Relaxed structures from a DFT study of CH3CHC(O)CHCCHCHCH adsorbed on Ru(0001)

They can include metastable forms and reference structures, such as a clean host or a free molecule. Learned potentials proposed many of the starting structures, and made any amorphous part.

A slab (C8H8ORu64), relaxed in rev-vdW-DF2 with the first 32 atoms held:
81
Lattice="10.8425 0 0 -5.4212 9.3898 0 0 0 22.5" pbc="T T F"
Ru 0 1.565 6
Ru 2.711 1.565 6
Ru 5.421 1.565 6
Ru 8.132 1.565 6
Ru -1.355 3.912 6
Ru 1.355 3.912 6
Ru 4.066 3.912 6
Ru 6.777 3.912 6
Ru -2.711 6.26 6
Ru 0 6.26 6
Ru 2.711 6.26 6
Ru 5.421 6.26 6
Ru -4.066 8.607 6
Ru -1.355 8.607 6
Ru 1.355 8.607 6
Ru 4.066 8.607 6
Ru 1.355 0.783 8.138
Ru 4.066 0.783 8.138
Ru 6.777 0.783 8.138
Ru 9.487 0.783 8.138
Ru 0 3.13 8.138
Ru 2.711 3.13 8.138
Ru 5.421 3.13 8.138
Ru 8.132 3.13 8.138
Ru -1.355 5.477 8.138
Ru 1.355 5.477 8.138
Ru 4.066 5.477 8.138
Ru 6.777 5.477 8.138
Ru -2.711 7.825 8.138
Ru 0 7.825 8.138
Ru 2.711 7.825 8.138
Ru 5.421 7.825 8.138
Ru 0.016 6.257 10.232
Ru 0.005 1.557 10.258
Ru 2.716 1.552 10.254
Ru 5.429 1.564 10.257
Ru 8.139 1.557 10.271
Ru -1.344 3.901 10.287
Ru 1.346 3.924 10.255
Ru 4.073 3.911 10.257
Ru 6.775 3.906 10.266
Ru -2.71 6.256 10.264
Ru 2.721 6.269 10.267
Ru 5.436 6.256 10.265
Ru -4.064 8.603 10.276
Ru -1.341 8.598 10.284
Ru 1.361 8.6 10.292
Ru 4.072 8.608 10.274
Ru 4.064 0.746 12.31
Ru 1.36 0.75 12.317
Ru 6.781 0.776 12.328
Ru 9.486 0.786 12.335
Ru 2.711 3.095 12.326
Ru 8.124 3.095 12.323
Ru 4.087 5.512 12.343
Ru 6.811 5.491 12.318
Ru -2.735 7.846 12.322
Ru 5.436 7.84 12.319
Ru 2.734 7.866 12.334
Ru -0.03 3.112 12.404
Ru 5.428 3.11 12.386
Ru -1.399 5.452 12.378
Ru -0.012 7.85 12.375
Ru 1.418 5.506 12.47
C -0.009 6.204 13.796
C 1.499 4.093 13.99
H -0.083 7.231 14.305
C 2.676 3.389 14.448
C 4.009 4.009 14.427
O 4.116 5.322 14.376
C 0.153 3.877 14.496
C -0.646 5.101 14.479
C 5.213 3.204 14.584
H 4.994 2.178 14.913
H 6.594 4.851 14.935
H 2.556 2.505 15.088
H 7.297 3.226 15.169
H -1.439 5.246 15.221
H -0.048 3.117 15.262
C 6.387 3.832 15.305
H 6.188 3.912 16.39

A slab (C8H8ORu64), relaxed in rev-vdW-DF2 with the first 32 atoms held:
81
Lattice="10.8425 0 0 -5.4212 9.3898 0 0 0 22.5" pbc="T T F"
Ru 0 1.565 6
Ru 2.711 1.565 6
Ru 5.421 1.565 6
Ru 8.132 1.565 6
Ru -1.355 3.912 6
Ru 1.355 3.912 6
Ru 4.066 3.912 6
Ru 6.777 3.912 6
Ru -2.711 6.26 6
Ru 0 6.26 6
Ru 2.711 6.26 6
Ru 5.421 6.26 6
Ru -4.066 8.607 6
Ru -1.355 8.607 6
Ru 1.355 8.607 6
Ru 4.066 8.607 6
Ru 1.355 0.783 8.138
Ru 4.066 0.783 8.138
Ru 6.777 0.783 8.138
Ru 9.487 0.783 8.138
Ru 0 3.13 8.138
Ru 2.711 3.13 8.138
Ru 5.421 3.13 8.138
Ru 8.132 3.13 8.138
Ru -1.355 5.477 8.138
Ru 1.355 5.477 8.138
Ru 4.066 5.477 8.138
Ru 6.777 5.477 8.138
Ru -2.711 7.825 8.138
Ru 0 7.825 8.138
Ru 2.711 7.825 8.138
Ru 5.421 7.825 8.138
Ru 5.409 1.57 10.232
Ru 4.083 8.598 10.246
Ru 0.008 1.562 10.26
Ru 2.718 1.562 10.279
Ru 8.123 1.564 10.264
Ru -1.34 3.909 10.285
Ru 1.356 3.897 10.264
Ru 4.073 3.909 10.286
Ru 6.776 3.906 10.272
Ru 0.022 6.245 10.25
Ru 2.715 6.245 10.264
Ru -2.694 6.253 10.278
Ru 5.434 6.258 10.277
Ru -4.056 8.601 10.28
Ru -1.352 8.614 10.256
Ru 1.356 8.621 10.266
Ru 9.506 0.74 12.324
Ru 1.397 0.757 12.332
Ru 4.077 0.789 12.325
Ru 2.729 3.144 12.33
Ru 5.405 3.115 12.327
Ru 4.078 5.463 12.329
Ru 6.772 5.499 12.324
Ru -2.728 7.832 12.328
Ru 2.709 7.808 12.343
Ru 5.453 7.791 12.322
Ru 6.785 0.777 12.379
Ru 0.02 3.08 12.393
Ru 8.12 3.152 12.352
Ru -1.351 5.503 12.35
Ru 1.4 5.459 12.396
Ru -0.007 7.841 12.369
C 0.334 6.347 13.905
C 7.834 0.081 14.035
C 9.293 2.17 14.42
O 8.26 2.999 14.36
H -0.561 5.865 14.398
C 0.694 7.637 14.431
C 2.113 8.114 14.424
C 9.071 0.727 14.451
C -0.214 2.756 14.564
H 1.083 0.975 14.656
H -0.277 3.77 14.981
H 9.771 0.146 15.068
H 2.791 7.609 15.134
C 0.888 1.932 15.195
H 1.834 2.494 15.206
H 0.018 8.121 15.153
H 0.647 1.647 16.237
